Relaxed surfaces of Ba3Ru2O9 (R-3m)

Miller indices refer to the conventional cell with roughly a = 5.7 Å, c = 20.5 Å. A slab's termination, or an adsorbate's site, needn't be the most stable one. Unless it was free, the lattice is the bulk crystal's, which may come from another functional.

A (01-12) slab (12 Ba, 36 O and 8 Ru atoms), relaxed in r2SCAN:
56
Lattice="5.6883 0 0 0 7.6196 0 0 0 33.5823" pbc="T T F"
O 2.372 6.425 7.531
O 1.869 3.71 7.926
Ba 5.621 7.317 8.177
Ru 2.563 5.088 8.711
O 4.338 5.245 8.939
O 1.518 1.053 9.813
O 4.257 0.995 9.86
O 1.421 5.711 9.951
Ba 5.679 3.289 10.164
O 2.96 3.336 10.481
Ru 2.821 1.527 10.935
O 2.93 0.027 11.983
Ba 0.027 7.435 12.131
O 1.376 2.192 12.322
O 4.357 2.189 12.395
O 5.651 4.576 12.497
Ba 2.812 4.855 12.714
Ru 5.667 3.044 13.573
O 1.354 6.535 14.405
O 4.35 6.543 14.407
Ba 2.847 1.245 14.549
O 0.014 1.266 14.63
O 1.353 3.609 14.637
O 4.336 3.621 14.674
Ru 0.006 7.049 15.54
Ba 2.852 5.259 16.511
O 0.007 5.499 16.513
O 1.432 0.175 16.795
O 4.277 0.181 16.795
O 2.851 2.476 17.078
Ba 0.008 2.716 17.079
Ru 2.85 0.926 18.05
O 1.491 4.354 18.916
O 4.198 4.367 18.953
Ba 0.003 6.73 19.041
O 2.858 6.71 18.96
O 1.505 1.432 19.183
O 4.198 1.44 19.186
Ru 2.823 4.932 20.017
Ba 5.656 3.12 20.876
O 2.806 3.399 21.093
O 1.512 5.786 21.195
O 4.22 5.784 21.269
Ba 2.871 0.541 21.459
O 0.086 0.329 21.607
Ru 5.664 6.448 22.655
O 0.116 4.639 23.109
Ba 2.834 4.685 23.426
O 4.264 2.264 23.64
O 1.413 6.98 23.731
O 4.361 6.923 23.778
O 1.493 2.729 24.652
Ru 5.406 2.886 24.88
Ba 2.776 0.657 25.413
O 4.712 4.263 25.665
O 5.215 1.548 26.06

A (10-11) slab (18 Ba, 54 O and 12 Ru atoms), relaxed in r2SCAN with the first 28 atoms held:
84
Lattice="7.6196 0 0 3.3668 10.555 0 0 0 29.1452" pbc="T T F"
Ba 1.883 3.821 12.692
Ba 7.376 9.099 12.692
O 3.152 1.265 12.835
O 8.645 6.543 12.835
O 7.835 1.544 13.013
O 6.71 4.324 13.013
O 5.708 6.821 13.013
O 4.583 9.601 13.013
Ru 5.184 5.159 13.548
Ru 10.677 10.437 13.548
O 5.493 0.679 14.058
O 4.43 3.318 14.058
O 3.367 5.957 14.058
O 9.923 8.596 14.058
Ru 3.676 1.477 14.568
Ru 9.169 6.754 14.568
O 2.15 2.312 15.103
O 8.645 5.092 15.102
O 7.643 7.59 15.103
O 6.518 10.37 15.102
O 0.215 0.093 15.28
O 5.708 5.371 15.28
Ba 6.977 2.815 15.424
Ba 4.85 8.092 15.424
O 4.43 1.785 16.454
Ba 3.367 4.424 16.454
O 2.304 7.063 16.454
Ba 8.86 9.702 16.454
Ba 3.65 1.579 7.689
O 1.057 2.14 7.667
Ba 9.143 6.858 7.688
O 6.551 7.418 7.664
O 3.002 4.386 7.923
O 8.495 9.662 7.924
O 7.636 4.812 8.163
O 5.508 10.09 8.163
O 5.839 2.668 8.305
O 3.714 7.945 8.304
Ru 7.521 3.098 8.534
Ru 5.395 8.376 8.533
O 7.117 0.215 9.289
O 4.991 5.494 9.289
Ru 3.537 4.593 9.633
Ru 9.03 9.87 9.634
O 3.345 2.85 10.072
O 8.838 8.127 10.073
O 4.265 0.299 10.153
O 2.139 5.577 10.153
O 7.79 3.103 10.328
O 5.665 8.38 10.327
Ba 1.559 0.621 10.79
Ba 7.053 5.899 10.79
Ba 5.493 2.219 11.715
O 4.323 4.799 11.739
Ba 3.367 7.497 11.715
O 9.817 10.077 11.738
Ba 1.921 0.785 17.46
Ba 7.414 6.063 17.46
O 6.733 1.249 17.81
O 8.666 3.501 17.792
O 5.718 3.757 17.81
O 4.607 6.526 17.81
O 6.539 8.778 17.792
O 3.592 9.034 17.81
Ru 5.157 2.077 18.327
Ru 3.03 7.355 18.327
O 4.35 0.302 18.803
O 3.337 2.834 18.828
O 2.224 5.58 18.803
O 8.83 8.111 18.828
Ru 1.497 3.681 19.528
Ru 6.99 8.958 19.528
Ba 4.899 5.044 19.996
Ba 10.392 10.321 19.996
O 1.044 2.029 20.112
O 5.61 2.254 20.117
O 7.631 4.565 20.098
O 6.537 7.307 20.112
O 3.483 7.531 20.117
O 5.505 9.842 20.098
O 2.565 4.142 21.001
O 8.059 9.42 21.001
Ba 3.4 1.38 21.057
Ba 8.894 6.657 21.057
